Relaxed structures from a DFT study of interstitial He at the inversion domain boundary of the type IDB* on (10-10) in AlN (P63mc)

They can include metastable forms and reference structures, such as a clean host or a free molecule. Learned potentials proposed many of the starting structures, and made any amorphous part.

A guest at one site (Al168HeN168), relaxed in r2SCAN:
337
Lattice="9.3213 0 0 0 9.9579 0 0 0 37.7299" pbc="T T T"
N 0.001 3.042 0.861
N 3.108 3.042 0.861
N 6.215 3.042 0.861
Al 0.001 4.942 0.861
Al 3.108 4.942 0.861
Al 6.215 4.942 0.861
N 0.001 8.021 0.861
N 3.108 8.021 0.861
N 6.215 8.021 0.861
Al 0.001 9.921 0.861
Al 3.108 9.921 0.861
Al 6.215 9.921 0.861
N 1.554 0.553 1.757
N 4.661 0.553 1.756
N 7.768 0.553 1.756
Al 1.554 2.452 1.757
Al 4.661 2.452 1.756
Al 7.769 2.452 1.756
N 1.554 5.532 1.758
N 4.661 5.532 1.757
N 7.769 5.532 1.757
Al 1.554 7.431 1.756
Al 4.661 7.431 1.756
Al 7.769 7.431 1.756
N 4.661 3.043 3.549
N 7.769 3.043 3.55
N 4.661 8.021 3.55
N 7.769 8.021 3.55
N 1.554 3.043 3.551
Al 1.554 4.943 3.553
Al 4.661 4.944 3.552
Al 7.769 4.943 3.552
N 1.554 8.021 3.551
Al 1.554 9.923 3.552
Al 4.661 9.922 3.551
Al 7.769 9.922 3.551
N 0 0.553 4.446
N 3.108 0.553 4.446
N 6.215 0.553 4.446
Al 0 2.451 4.441
Al 3.108 2.451 4.441
Al 6.215 2.45 4.439
N 0 5.531 4.448
N 3.108 5.531 4.448
N 6.215 5.531 4.446
Al 0 7.428 4.441
Al 3.108 7.428 4.441
Al 6.215 7.428 4.44
N 0 3.049 6.238
N 3.109 3.049 6.238
N 6.215 3.05 6.234
Al 0 4.941 6.25
Al 3.109 4.941 6.25
Al 6.215 4.941 6.247
N 0 8.029 6.235
N 3.109 8.029 6.235
N 6.215 8.029 6.234
Al 0 9.917 6.245
Al 3.108 9.917 6.245
Al 6.215 9.917 6.245
N 1.554 0.536 7.109
N 4.662 0.54 7.111
N 7.768 0.54 7.111
Al 1.554 2.457 7.104
Al 4.664 2.46 7.102
Al 7.766 2.46 7.102
N 1.554 5.529 7.109
N 4.663 5.527 7.112
N 7.767 5.527 7.112
Al 1.554 7.45 7.104
Al 4.662 7.447 7.105
Al 7.768 7.447 7.105
Al 1.554 0.642 8.992
Al 4.665 0.635 8.992
Al 7.766 0.635 8.992
N 1.555 2.558 8.977
N 4.675 2.555 8.981
N 7.755 2.555 8.981
Al 1.554 5.635 8.985
Al 4.668 5.633 8.992
Al 7.763 5.633 8.992
N 1.554 7.55 8.987
N 4.664 7.552 8.985
N 7.766 7.552 8.985
Al 3.136 3.132 9.837
Al 9.295 3.132 9.837
N 0 0.061 9.866
N 3.109 0.061 9.866
N 6.215 0.058 9.869
Al 6.215 3.149 9.856
N 3.126 5.047 9.856
N 6.215 5.039 9.865
N 9.305 5.047 9.856
Al 0 8.129 9.855
Al 3.109 8.129 9.855
Al 6.215 8.128 9.857
He 1.554 3.918 10.773
Al 3.111 0.657 11.667
Al 6.215 0.659 11.665
Al 9.319 0.657 11.667
N 3.117 2.548 11.665
N 9.313 2.548 11.665
N 6.215 2.557 11.657
Al 3.117 5.648 11.672
Al 6.215 5.636 11.664
Al 9.313 5.648 11.672
N 0 7.541 11.659
N 3.109 7.541 11.659
N 6.215 7.533 11.657
N 1.554 0.068 12.56
N 4.664 0.064 12.56
N 7.766 0.064 12.56
Al 1.554 3.126 12.594
Al 4.662 3.142 12.557
Al 7.768 3.142 12.557
N 4.665 5.045 12.561
N 7.766 5.045 12.561
N 1.555 5.055 12.584
Al 1.554 8.125 12.558
Al 4.664 8.124 12.557
Al 7.766 8.124 12.557
Al 1.554 0.648 14.359
Al 4.662 0.656 14.354
Al 7.768 0.656 14.354
N 1.554 2.548 14.373
N 4.662 2.556 14.355
N 7.768 2.556 14.355
Al 1.554 5.643 14.365
Al 4.662 5.634 14.356
Al 7.768 5.634 14.356
N 1.554 7.542 14.357
N 4.662 7.534 14.353
N 7.768 7.534 14.353
N 3.111 0.066 15.253
N 6.215 0.066 15.251
N 9.32 0.066 15.253
Al 3.112 3.146 15.258
Al 6.215 3.145 15.252
Al 9.319 3.146 15.257
N 0 5.046 15.256
N 3.109 5.046 15.256
N 6.215 5.045 15.253
Al 3.11 8.125 15.252
Al 6.215 8.124 15.25
Al 9.32 8.125 15.252
Al 0 0.656 17.046
Al 3.109 0.656 17.046
Al 6.215 0.656 17.045
N 0 2.556 17.049
N 3.109 2.555 17.049
N 6.215 2.556 17.046
Al 0 5.635 17.048
Al 3.109 5.635 17.048
Al 6.215 5.635 17.046
N 0 7.535 17.046
N 3.108 7.535 17.046
N 6.215 7.535 17.044
N 1.554 0.066 17.941
N 4.662 0.066 17.942
N 7.768 0.066 17.942
Al 1.554 3.145 17.943
Al 4.662 3.145 17.944
Al 7.768 3.145 17.944
N 1.554 5.045 17.943
N 4.662 5.045 17.944
N 7.768 5.045 17.944
Al 1.554 8.124 17.941
Al 4.662 8.124 17.942
Al 7.768 8.124 17.942
Al 1.554 0.656 19.736
Al 4.662 0.655 19.736
Al 7.768 0.655 19.736
N 1.554 2.555 19.736
N 4.662 2.555 19.737
N 7.768 2.555 19.737
Al 1.554 5.635 19.736
Al 4.662 5.635 19.737
Al 7.768 5.635 19.737
N 1.554 7.535 19.735
N 4.662 7.535 19.735
N 7.768 7.535 19.735
N 0.001 0.066 20.631
N 3.108 0.066 20.631
N 6.215 0.066 20.632
Al 0.001 3.145 20.631
Al 3.108 3.145 20.631
Al 6.215 3.145 20.632
N 0.001 5.045 20.632
N 3.108 5.045 20.632
N 6.215 5.045 20.633
Al 0.001 8.125 20.631
Al 3.108 8.124 20.631
Al 6.215 8.124 20.631
Al 0.001 0.654 22.427
Al 3.108 0.654 22.427
Al 6.215 0.654 22.427
N 0.001 2.555 22.425
N 3.108 2.555 22.425
N 6.215 2.555 22.426
Al 0.001 5.633 22.427
Al 3.108 5.633 22.427
Al 6.215 5.633 22.427
N 0.001 7.534 22.425
N 3.108 7.534 22.425
N 6.215 7.534 22.425
N 1.554 0.066 23.321
N 4.661 0.066 23.321
N 7.769 0.066 23.321
Al 1.554 3.148 23.316
Al 4.661 3.148 23.316
Al 7.769 3.148 23.316
N 1.554 5.045 23.321
N 4.661 5.045 23.321
N 7.769 5.045 23.321
Al 1.554 8.127 23.316
Al 4.661 8.127 23.316
Al 7.769 8.127 23.316
Al 1.554 0.658 25.121
Al 4.661 0.658 25.121
Al 7.769 0.658 25.121
N 1.554 2.548 25.111
N 4.661 2.548 25.112
N 7.769 2.548 25.112
Al 1.554 5.637 25.121
Al 4.661 5.637 25.122
Al 7.769 5.637 25.122
N 1.554 7.527 25.111
N 4.661 7.527 25.111
N 7.769 7.527 25.111
N 0.001 0.075 25.985
N 3.108 0.075 25.985
N 6.215 0.075 25.985
Al 0.001 3.133 25.979
Al 3.108 3.133 25.979
Al 6.215 3.133 25.979
N 0.001 5.054 25.985
N 3.108 5.054 25.985
N 6.215 5.054 25.985
Al 0.001 8.112 25.979
Al 3.108 8.112 25.979
Al 6.215 8.112 25.979
N 0.001 3.034 27.859
N 3.108 3.034 27.859
N 6.215 3.034 27.859
Al 0.001 4.955 27.865
Al 3.108 4.955 27.865
Al 6.215 4.955 27.865
N 0.001 8.013 27.859
N 3.108 8.013 27.859
N 6.215 8.013 27.859
Al 0.001 9.934 27.865
Al 3.108 9.934 27.865
Al 6.215 9.934 27.865
N 1.554 0.561 28.733
N 4.661 0.561 28.733
N 7.768 0.561 28.733
Al 1.554 2.451 28.723
Al 4.661 2.451 28.723
Al 7.768 2.451 28.723
N 1.554 5.54 28.733
N 4.661 5.54 28.733
N 7.768 5.54 28.733
Al 1.554 7.43 28.723
Al 4.661 7.43 28.722
Al 7.768 7.43 28.722
N 1.554 3.043 30.523
N 4.661 3.043 30.523
N 7.768 3.043 30.523
Al 1.554 4.94 30.528
Al 4.661 4.94 30.528
Al 7.768 4.94 30.528
N 1.554 8.022 30.523
N 4.661 8.022 30.523
N 7.768 8.022 30.523
Al 1.554 9.919 30.528
Al 4.661 9.919 30.528
Al 7.768 9.919 30.528
N 0.001 0.554 31.419
N 3.108 0.554 31.419
N 6.215 0.554 31.419
Al 0.001 2.455 31.417
Al 3.108 2.455 31.417
Al 6.215 2.455 31.417
N 0.001 5.533 31.419
N 3.108 5.533 31.419
N 6.215 5.533 31.419
Al 0.001 7.434 31.417
Al 3.108 7.434 31.417
Al 6.215 7.434 31.417
N 0.001 3.043 33.212
N 3.108 3.043 33.212
N 6.215 3.043 33.212
Al 0.001 4.942 33.213
Al 3.108 4.942 33.213
Al 6.215 4.942 33.213
N 0.001 8.022 33.212
N 3.108 8.022 33.212
N 6.215 8.022 33.212
Al 0.001 9.921 33.213
Al 3.108 9.921 33.213
Al 6.215 9.921 33.213
N 1.554 0.553 34.108
N 4.661 0.553 34.108
N 7.768 0.553 34.108
Al 1.554 2.453 34.108
Al 4.661 2.453 34.108
Al 7.768 2.453 34.108
N 1.554 5.532 34.108
N 4.661 5.532 34.108
N 7.768 5.532 34.108
Al 1.554 7.432 34.108
Al 4.661 7.432 34.108
Al 7.768 7.432 34.108
N 1.554 3.043 35.901
N 4.661 3.043 35.901
N 7.769 3.043 35.901
Al 1.554 4.942 35.902
Al 4.661 4.942 35.902
Al 7.768 4.942 35.902
N 1.554 8.021 35.901
N 4.661 8.021 35.901
N 7.768 8.021 35.901
Al 1.554 9.921 35.901
Al 4.661 9.921 35.901
Al 7.768 9.921 35.901
N 0.001 0.553 36.797
N 3.108 0.553 36.797
N 6.215 0.553 36.797
Al 0.001 2.453 36.797
Al 3.108 2.453 36.797
Al 6.215 2.453 36.797
N 0.001 5.532 36.798
N 3.108 5.532 36.798
N 6.215 5.532 36.797
Al 0.001 7.432 36.797
Al 3.108 7.432 36.797
Al 6.215 7.432 36.797

A guest at one site (Al168HeN168), relaxed in r2SCAN:
337
Lattice="9.3213 0 0 0 9.9579 0 0 0 37.7299" pbc="T T T"
N 0 3.043 0.863
N 3.107 3.043 0.863
N 6.214 3.043 0.863
Al 0 4.943 0.863
Al 3.107 4.943 0.863
Al 6.214 4.943 0.863
N 0 8.022 0.863
N 3.107 8.022 0.863
N 6.214 8.022 0.863
Al 0 9.922 0.863
Al 3.107 9.922 0.863
Al 6.214 9.922 0.863
N 1.554 0.554 1.759
N 4.661 0.554 1.759
N 7.768 0.554 1.759
Al 1.554 2.453 1.758
Al 4.661 2.453 1.758
Al 7.768 2.453 1.758
N 1.554 5.533 1.759
N 4.661 5.533 1.759
N 7.768 5.533 1.759
Al 1.554 7.432 1.758
Al 4.661 7.432 1.758
Al 7.768 7.432 1.758
N 1.554 3.043 3.552
N 4.661 3.043 3.552
N 7.768 3.043 3.552
Al 1.554 4.944 3.554
Al 4.661 4.944 3.554
Al 7.768 4.944 3.554
N 1.554 8.022 3.552
N 4.661 8.022 3.553
N 7.768 8.022 3.553
Al 1.554 9.923 3.554
Al 4.661 9.923 3.554
Al 7.768 9.923 3.554
N 0 0.554 4.449
N 3.107 0.554 4.449
N 6.214 0.554 4.449
Al 0 2.451 4.443
Al 3.107 2.451 4.443
Al 6.214 2.451 4.443
N 0 5.533 4.449
N 3.107 5.533 4.449
N 6.214 5.533 4.448
Al 0 7.43 4.443
Al 3.107 7.43 4.443
Al 6.214 7.43 4.443
N 0 3.051 6.239
N 3.107 3.051 6.239
N 6.214 3.051 6.239
Al 0 4.941 6.249
Al 3.107 4.941 6.249
Al 6.214 4.941 6.249
N 0 8.03 6.239
N 3.107 8.03 6.239
N 6.214 8.03 6.239
Al 0 9.919 6.249
Al 3.107 9.919 6.249
Al 6.214 9.919 6.249
N 1.554 0.545 7.113
N 4.661 0.544 7.112
N 7.768 0.544 7.112
Al 1.554 2.465 7.107
Al 4.661 2.465 7.106
Al 7.768 2.465 7.106
N 1.554 5.524 7.113
N 4.661 5.524 7.112
N 7.768 5.524 7.112
Al 1.554 7.444 7.107
Al 4.661 7.444 7.107
Al 7.768 7.444 7.107
Al 1.554 0.643 8.993
Al 4.66 0.643 8.992
Al 7.768 0.643 8.992
N 1.554 2.564 8.987
N 4.66 2.564 8.985
N 7.768 2.564 8.985
Al 1.554 5.622 8.993
Al 4.66 5.623 8.992
Al 7.768 5.623 8.992
N 1.554 7.543 8.988
N 4.66 7.543 8.987
N 7.768 7.543 8.987
Al 0 3.147 9.85
Al 3.107 3.147 9.85
Al 6.214 3.147 9.847
Al 6.214 8.126 9.85
N 0 0.058 9.861
N 3.107 0.058 9.861
N 6.214 0.058 9.86
N 0 5.037 9.86
N 3.107 5.037 9.86
N 6.214 5.037 9.858
Al 0 8.126 9.851
Al 3.107 8.126 9.851
N 6.214 2.555 11.646
Al 0 0.658 11.657
Al 3.107 0.658 11.657
Al 6.214 0.658 11.655
N 3.108 2.555 11.65
N 9.32 2.555 11.65
Al 3.108 5.636 11.656
Al 6.214 5.637 11.654
Al 9.32 5.636 11.656
N -0.001 7.533 11.652
N 3.108 7.533 11.652
N 6.214 7.534 11.65
N 1.554 0.063 12.547
N 4.661 0.065 12.548
N 7.767 0.065 12.548
Al 1.554 3.141 12.546
Al 4.664 3.144 12.541
Al 7.765 3.144 12.541
N 1.554 5.045 12.546
N 4.663 5.045 12.547
N 7.765 5.045 12.547
Al 1.554 8.123 12.546
Al 4.661 8.123 12.546
Al 7.767 8.123 12.546
Al 4.664 0.648 14.343
Al 7.764 0.648 14.343
Al 1.554 0.654 14.342
N 1.553 2.547 14.333
N 4.674 2.547 14.334
N 7.755 2.547 14.334
Al 1.553 5.645 14.335
Al 4.666 5.642 14.341
Al 7.762 5.643 14.341
N 1.554 7.54 14.344
N 4.663 7.541 14.342
N 7.765 7.541 14.342
N 3.108 0.067 15.243
N 6.214 0.065 15.246
N 9.32 0.067 15.243
Al 3.137 3.127 15.225
Al 6.214 3.146 15.242
Al 9.291 3.127 15.225
N 6.214 5.045 15.242
N 3.126 5.054 15.233
N 9.302 5.054 15.233
Al 3.109 8.125 15.242
Al 6.214 8.125 15.244
Al 9.32 8.125 15.242
He 1.553 3.918 16.142
Al 3.111 0.653 17.042
Al 6.214 0.655 17.04
Al 9.318 0.654 17.042
N 3.117 2.547 17.045
N 9.312 2.547 17.045
N 6.214 2.556 17.037
Al 3.117 5.645 17.045
Al 6.214 5.633 17.038
Al 9.312 5.645 17.045
N 3.108 7.54 17.04
N 6.214 7.533 17.038
N 9.32 7.54 17.04
N 1.553 0.068 17.94
N 4.664 0.063 17.94
N 7.765 0.063 17.94
Al 4.662 3.142 17.939
Al 7.767 3.142 17.939
N 4.664 5.045 17.941
N 7.764 5.045 17.941
Al 1.553 8.125 17.94
Al 4.663 8.124 17.939
Al 7.765 8.124 17.939
Al 1.553 3.127 17.974
N 1.554 5.054 17.961
Al 1.554 0.647 19.739
Al 4.662 0.654 19.734
Al 7.767 0.654 19.733
N 4.661 2.555 19.735
N 7.767 2.555 19.735
Al 1.554 5.641 19.743
Al 4.661 5.633 19.735
Al 7.767 5.633 19.735
N 1.554 7.541 19.737
N 4.661 7.533 19.733
N 7.767 7.533 19.733
N 1.554 2.547 19.753
N 3.11 0.065 20.633
N 6.214 0.065 20.631
N 9.319 0.065 20.633
Al 3.111 3.145 20.637
Al 6.214 3.145 20.631
Al 9.318 3.145 20.637
N 3.108 5.045 20.635
N 6.214 5.044 20.633
N 9.32 5.045 20.635
Al 3.109 8.124 20.631
Al 6.214 8.123 20.63
Al 9.319 8.124 20.631
Al -0.001 0.653 22.428
Al 3.108 0.653 22.428
Al 6.214 0.653 22.427
N 3.108 2.554 22.429
N 6.214 2.555 22.426
N 9.32 2.554 22.429
Al 3.108 5.633 22.429
Al 6.214 5.632 22.427
Al 9.32 5.633 22.429
N -0.001 7.534 22.426
N 3.108 7.534 22.426
N 6.214 7.534 22.425
N 1.554 0.065 23.322
N 4.661 0.065 23.322
N 7.767 0.065 23.322
Al 1.554 3.147 23.318
Al 4.662 3.147 23.319
Al 7.767 3.147 23.319
N 1.554 5.044 23.323
N 4.661 5.044 23.323
N 7.767 5.044 23.323
Al 1.554 8.126 23.316
Al 4.661 8.126 23.317
Al 7.767 8.126 23.317
Al 1.554 0.657 25.122
Al 4.661 0.657 25.123
Al 7.768 0.657 25.123
N 1.554 2.547 25.113
N 4.661 2.547 25.114
N 7.767 2.547 25.114
Al 1.554 5.636 25.123
Al 4.661 5.636 25.123
Al 7.767 5.636 25.123
N 1.554 7.526 25.112
N 4.661 7.526 25.113
N 7.768 7.526 25.112
N 0 0.074 25.986
N 3.107 0.074 25.986
N 6.214 0.074 25.987
Al 0 3.133 25.981
Al 3.107 3.133 25.981
Al 6.214 3.133 25.982
N 0 5.053 25.987
N 3.107 5.053 25.987
N 6.214 5.053 25.987
Al 0 8.112 25.98
Al 3.107 8.112 25.98
Al 6.214 8.112 25.981
N 0 3.034 27.861
N 3.107 3.034 27.861
N 6.214 3.034 27.862
Al 0 4.955 27.867
Al 3.107 4.955 27.867
Al 6.214 4.955 27.867
N 0 8.013 27.86
N 3.107 8.013 27.86
N 6.214 8.013 27.861
Al 0 9.934 27.866
Al 3.107 9.934 27.866
Al 6.214 9.933 27.866
N 1.554 0.561 28.734
N 4.661 0.561 28.734
N 7.768 0.561 28.734
Al 1.554 2.451 28.724
Al 4.661 2.451 28.725
Al 7.768 2.451 28.725
N 1.554 5.54 28.734
N 4.661 5.54 28.735
N 7.768 5.54 28.735
Al 1.554 7.43 28.724
Al 4.661 7.43 28.724
Al 7.768 7.43 28.724
N 1.554 3.043 30.525
N 4.661 3.043 30.525
N 7.768 3.043 30.525
Al 1.554 4.94 30.53
Al 4.661 4.94 30.53
Al 7.768 4.94 30.53
N 1.554 8.022 30.524
N 4.661 8.022 30.525
N 7.768 8.022 30.525
Al 1.554 9.919 30.53
Al 4.661 9.919 30.53
Al 7.768 9.919 30.53
N 0 0.554 31.421
N 3.107 0.554 31.421
N 6.214 0.554 31.421
Al 0 2.455 31.419
Al 3.107 2.455 31.419
Al 6.214 2.455 31.419
N 0 5.533 31.421
N 3.107 5.533 31.421
N 6.214 5.533 31.421
Al 0 7.434 31.419
Al 3.107 7.434 31.419
Al 6.214 7.434 31.419
N 0 3.043 33.214
N 3.107 3.043 33.214
N 6.214 3.043 33.214
Al 0 4.943 33.215
Al 3.107 4.943 33.215
Al 6.214 4.943 33.215
N 0 8.022 33.214
N 3.107 8.022 33.214
N 6.214 8.022 33.214
Al 0 9.922 33.215
Al 3.107 9.922 33.215
Al 6.214 9.922 33.215
N 1.554 0.554 34.11
N 4.661 0.554 34.11
N 7.768 0.554 34.11
Al 1.554 2.454 34.11
Al 4.661 2.454 34.11
Al 7.768 2.454 34.11
N 1.554 5.533 34.11
N 4.661 5.533 34.11
N 7.768 5.533 34.11
Al 1.554 7.433 34.11
Al 4.661 7.433 34.11
Al 7.768 7.433 34.11
N 1.554 3.043 35.904
N 4.661 3.043 35.904
N 7.768 3.043 35.904
Al 1.554 4.943 35.904
Al 4.661 4.943 35.904
Al 7.768 4.943 35.904
N 1.554 8.022 35.904
N 4.661 8.022 35.904
N 7.768 8.022 35.904
Al 1.554 9.922 35.904
Al 4.661 9.922 35.904
Al 7.768 9.922 35.904
N 0 0.554 36.8
N 3.107 0.554 36.8
N 6.214 0.554 36.8
Al 0 2.454 36.799
Al 3.107 2.454 36.799
Al 6.214 2.454 36.799
N 0 5.533 36.8
N 3.107 5.533 36.8
N 6.214 5.533 36.8
Al 0 7.432 36.799
Al 3.107 7.432 36.799
Al 6.214 7.432 36.799

A guest at one site (Al168HeN168), relaxed in r2SCAN:
337
Lattice="9.3213 0 0 0 9.9579 0 0 0 37.7299" pbc="T T T"
N 3.106 3.034 0.856
N 6.215 3.035 0.856
N 9.319 3.035 0.856
Al 3.106 4.934 0.858
Al 6.215 4.934 0.858
Al 9.319 4.934 0.858
N 3.106 8.013 0.86
N 6.215 8.013 0.859
N 9.319 8.013 0.859
Al 3.106 9.913 0.859
Al 6.215 9.913 0.859
Al 9.319 9.913 0.859
Al 1.55 2.444 1.748
Al 4.662 2.444 1.748
N 1.552 0.544 1.754
N 4.661 0.544 1.754
N 7.767 0.545 1.757
Al 7.767 2.445 1.754
N 1.551 5.524 1.752
N 4.661 5.524 1.752
N 7.767 5.523 1.758
Al 1.552 7.423 1.754
Al 4.661 7.423 1.754
Al 7.767 7.423 1.757
N 1.549 3.033 3.539
N 4.664 3.033 3.539
N 7.767 3.034 3.549
Al 1.549 4.934 3.545
Al 4.663 4.934 3.545
N 1.549 8.012 3.548
N 4.663 8.012 3.548
Al 1.55 9.911 3.548
Al 4.663 9.911 3.548
Al 7.767 4.935 3.555
N 7.767 8.013 3.552
Al 7.767 9.914 3.553
N 0 0.545 4.449
N 3.106 0.533 4.438
N 6.213 0.545 4.449
Al -0.001 2.443 4.439
Al 3.106 2.429 4.416
Al 6.213 2.443 4.439
N 3.106 5.53 4.429
Al 3.106 7.427 4.437
Al 6.214 7.42 4.444
Al 9.32 7.42 4.444
N 0.001 5.522 4.451
N 6.212 5.522 4.451
N -0.001 3.042 6.237
N 3.106 3.021 6.189
N 6.213 3.042 6.237
Al 3.106 4.94 6.212
N 3.106 8.021 6.235
N 6.215 8.021 6.24
N 9.319 8.021 6.24
Al 3.106 9.909 6.244
Al 0.004 4.935 6.257
Al 6.209 4.935 6.257
Al 6.216 9.909 6.25
Al 9.318 9.909 6.25
N 1.553 0.527 7.118
N 4.66 0.527 7.117
N 7.767 0.54 7.118
Al 1.551 2.438 7.092
Al 4.661 2.438 7.092
Al 7.767 2.461 7.11
N 1.557 5.525 7.12
N 4.655 5.525 7.12
N 7.767 5.515 7.121
Al 1.553 7.44 7.109
Al 4.659 7.44 7.11
Al 7.767 7.436 7.112
He 3.107 4.04 8.056
Al 1.553 0.639 9.002
Al 4.659 0.639 9.002
Al 7.767 0.644 9
N 1.557 2.555 8.992
N 4.655 2.555 8.992
N 7.767 2.565 8.991
Al 1.551 5.642 9.02
Al 4.661 5.642 9.02
Al 7.767 5.619 9.002
N 7.767 7.54 8.994
N 1.553 7.552 8.994
N 4.66 7.552 8.994
N 3.106 0.059 9.876
N 6.215 0.058 9.872
N 9.319 0.058 9.872
Al 0.004 3.144 9.855
Al 3.106 3.14 9.899
Al 6.209 3.144 9.855
N -0.001 5.038 9.875
N 6.213 5.037 9.874
N 3.106 5.059 9.922
Al 3.106 8.128 9.867
Al 6.216 8.128 9.861
Al 9.318 8.128 9.861
Al 3.106 0.652 11.675
Al 6.214 0.66 11.668
Al 9.32 0.66 11.668
N 3.106 2.55 11.683
N 0.001 2.558 11.661
N 6.212 2.558 11.661
Al -0.001 5.636 11.673
Al 6.213 5.636 11.672
Al 3.106 5.65 11.695
N 0 7.535 11.663
N 3.106 7.546 11.673
N 6.213 7.535 11.663
N 1.549 0.068 12.564
N 4.663 0.068 12.564
N 7.767 0.067 12.56
Al 1.549 3.146 12.567
Al 4.663 3.146 12.567
Al 7.767 3.144 12.557
N 1.549 5.047 12.572
N 4.663 5.046 12.573
N 7.767 5.045 12.563
Al 1.55 8.126 12.563
Al 4.663 8.126 12.563
Al 7.767 8.123 12.559
Al 1.552 0.657 14.358
Al 4.661 0.657 14.358
Al 7.767 0.656 14.355
N 1.551 2.556 14.36
N 4.661 2.556 14.36
N 7.767 2.556 14.353
Al 1.55 5.636 14.363
Al 4.662 5.636 14.363
Al 7.767 5.635 14.357
N 1.552 7.536 14.358
N 4.661 7.536 14.358
N 7.767 7.535 14.355
N 3.106 0.066 15.252
N 6.215 0.066 15.253
N 9.319 0.066 15.253
Al 3.106 3.145 15.254
Al 6.215 3.145 15.254
Al 9.319 3.145 15.254
N 3.106 5.045 15.255
N 6.215 5.045 15.256
N 9.319 5.045 15.256
Al 3.106 8.124 15.253
Al 6.215 8.124 15.253
Al 9.319 8.124 15.253
Al 3.106 0.655 17.046
Al 6.214 0.655 17.046
Al 9.32 0.655 17.046
N 3.106 2.555 17.047
N 6.214 2.555 17.047
N 9.32 2.555 17.047
Al 3.106 5.634 17.048
Al 6.214 5.634 17.048
Al 9.32 5.634 17.048
N 3.106 7.534 17.046
N 6.214 7.534 17.046
N 9.32 7.534 17.046
N 1.553 0.065 17.942
N 4.66 0.065 17.942
N 7.767 0.065 17.943
Al 1.553 3.144 17.942
Al 4.66 3.144 17.942
Al 7.767 3.144 17.943
N 1.553 5.044 17.943
N 4.66 5.044 17.943
N 7.767 5.044 17.944
Al 1.553 8.123 17.942
Al 4.66 8.123 17.942
Al 7.767 8.123 17.943
Al 1.553 0.654 19.736
Al 4.66 0.654 19.736
Al 7.767 0.654 19.736
N 1.553 2.554 19.736
N 4.66 2.554 19.736
N 7.767 2.553 19.736
Al 1.553 5.633 19.736
Al 4.66 5.633 19.736
Al 7.767 5.633 19.737
N 1.553 7.533 19.735
N 4.66 7.533 19.735
N 7.767 7.533 19.736
N -0.001 0.064 20.631
N 3.106 0.064 20.631
N 6.213 0.064 20.631
Al -0.001 3.143 20.631
Al 3.106 3.143 20.631
Al 6.213 3.143 20.631
N -0.001 5.043 20.632
N 3.106 5.043 20.632
N 6.213 5.043 20.632
Al -0.001 8.122 20.631
Al 3.106 8.122 20.631
Al 6.213 8.122 20.631
Al -0.001 0.651 22.426
Al 3.106 0.651 22.426
Al 6.213 0.651 22.426
N -0.001 2.552 22.425
N 3.106 2.552 22.424
N 6.213 2.552 22.425
Al -0.001 5.63 22.427
Al 3.106 5.63 22.426
Al 6.213 5.63 22.427
N -0.001 7.531 22.425
N 3.106 7.531 22.424
N 6.213 7.531 22.425
N 1.553 0.063 23.32
N 4.66 0.063 23.32
N 7.767 0.063 23.32
Al 1.553 3.145 23.315
Al 4.66 3.145 23.315
Al 7.767 3.145 23.315
N 1.553 5.042 23.321
N 4.66 5.042 23.321
N 7.767 5.042 23.321
Al 1.553 8.124 23.315
Al 4.66 8.124 23.315
Al 7.767 8.124 23.315
Al 1.553 0.654 25.121
Al 4.66 0.654 25.121
Al 7.767 0.654 25.121
N 1.553 2.544 25.11
N 4.66 2.544 25.11
N 7.767 2.544 25.11
Al 1.553 5.633 25.121
Al 4.66 5.633 25.121
Al 7.767 5.633 25.121
N 1.553 7.523 25.11
N 4.66 7.523 25.11
N 7.767 7.523 25.11
N -0.001 0.071 25.984
N 3.106 0.071 25.984
N 6.214 0.071 25.984
Al -0.001 3.129 25.978
Al 3.106 3.129 25.978
Al 6.214 3.129 25.978
N -0.001 5.05 25.984
N 3.106 5.05 25.984
N 6.214 5.05 25.984
Al -0.001 8.108 25.978
Al 3.106 8.108 25.978
Al 6.214 8.108 25.978
N -0.001 3.03 27.858
N 3.106 3.03 27.858
N 6.214 3.03 27.858
Al -0.001 4.95 27.864
Al 3.106 4.95 27.863
Al 6.214 4.95 27.864
N -0.001 8.009 27.858
N 3.106 8.009 27.858
N 6.214 8.009 27.858
Al -0.001 9.929 27.863
Al 3.106 9.929 27.863
Al 6.214 9.929 27.863
N 1.553 0.556 28.731
N 4.66 0.556 28.731
N 7.767 0.556 28.731
Al 1.553 2.446 28.721
Al 4.66 2.446 28.721
Al 7.767 2.446 28.721
N 1.553 5.535 28.731
N 4.66 5.535 28.731
N 7.767 5.535 28.731
Al 1.553 7.425 28.721
Al 4.66 7.425 28.721
Al 7.767 7.425 28.721
N 1.553 3.038 30.521
N 4.66 3.038 30.521
N 7.767 3.038 30.521
Al 1.553 4.935 30.527
Al 4.66 4.935 30.527
Al 7.767 4.935 30.526
N 1.553 8.017 30.521
N 4.66 8.017 30.521
N 7.767 8.017 30.521
Al 1.553 9.914 30.527
Al 4.66 9.914 30.527
Al 7.767 9.914 30.526
N -0.001 0.548 31.417
N 3.106 0.548 31.417
N 6.213 0.548 31.417
Al -0.001 2.449 31.415
Al 3.106 2.449 31.415
Al 6.213 2.449 31.415
N -0.001 5.527 31.417
N 3.106 5.527 31.417
N 6.213 5.527 31.417
Al -0.001 7.428 31.415
Al 3.106 7.428 31.416
Al 6.213 7.428 31.415
N -0.001 3.037 33.21
N 3.106 3.037 33.21
N 6.213 3.037 33.21
Al -0.001 4.936 33.211
Al 3.106 4.936 33.211
Al 6.213 4.936 33.211
N -0.001 8.016 33.21
N 3.106 8.016 33.211
N 6.213 8.016 33.21
Al -0.001 9.915 33.211
Al 3.106 9.915 33.211
Al 6.213 9.915 33.211
N 1.553 0.547 34.106
N 4.66 0.547 34.106
N 7.767 0.547 34.106
Al 1.553 2.447 34.105
Al 4.66 2.447 34.105
Al 7.767 2.447 34.104
N 1.553 5.526 34.106
N 4.66 5.526 34.106
N 7.767 5.526 34.105
Al 1.553 7.426 34.106
Al 4.66 7.426 34.106
Al 7.767 7.426 34.106
N 1.553 3.036 35.899
N 4.66 3.036 35.899
N 7.767 3.036 35.897
Al 1.553 4.935 35.899
Al 4.66 4.935 35.899
Al 7.767 4.935 35.898
N 1.553 8.014 35.9
N 4.66 8.014 35.9
N 7.767 8.015 35.899
Al 1.553 9.914 35.899
Al 4.66 9.914 35.899
Al 7.767 9.914 35.899
N 3.106 0.545 36.795
N 6.214 0.546 36.795
N 9.32 0.546 36.795
Al 3.106 2.445 36.793
Al 6.214 2.445 36.793
Al 9.32 2.445 36.793
N 3.106 5.525 36.795
N 6.214 5.525 36.795
N 9.32 5.525 36.795
Al 3.106 7.424 36.796
Al 6.214 7.424 36.795
Al 9.32 7.424 36.795
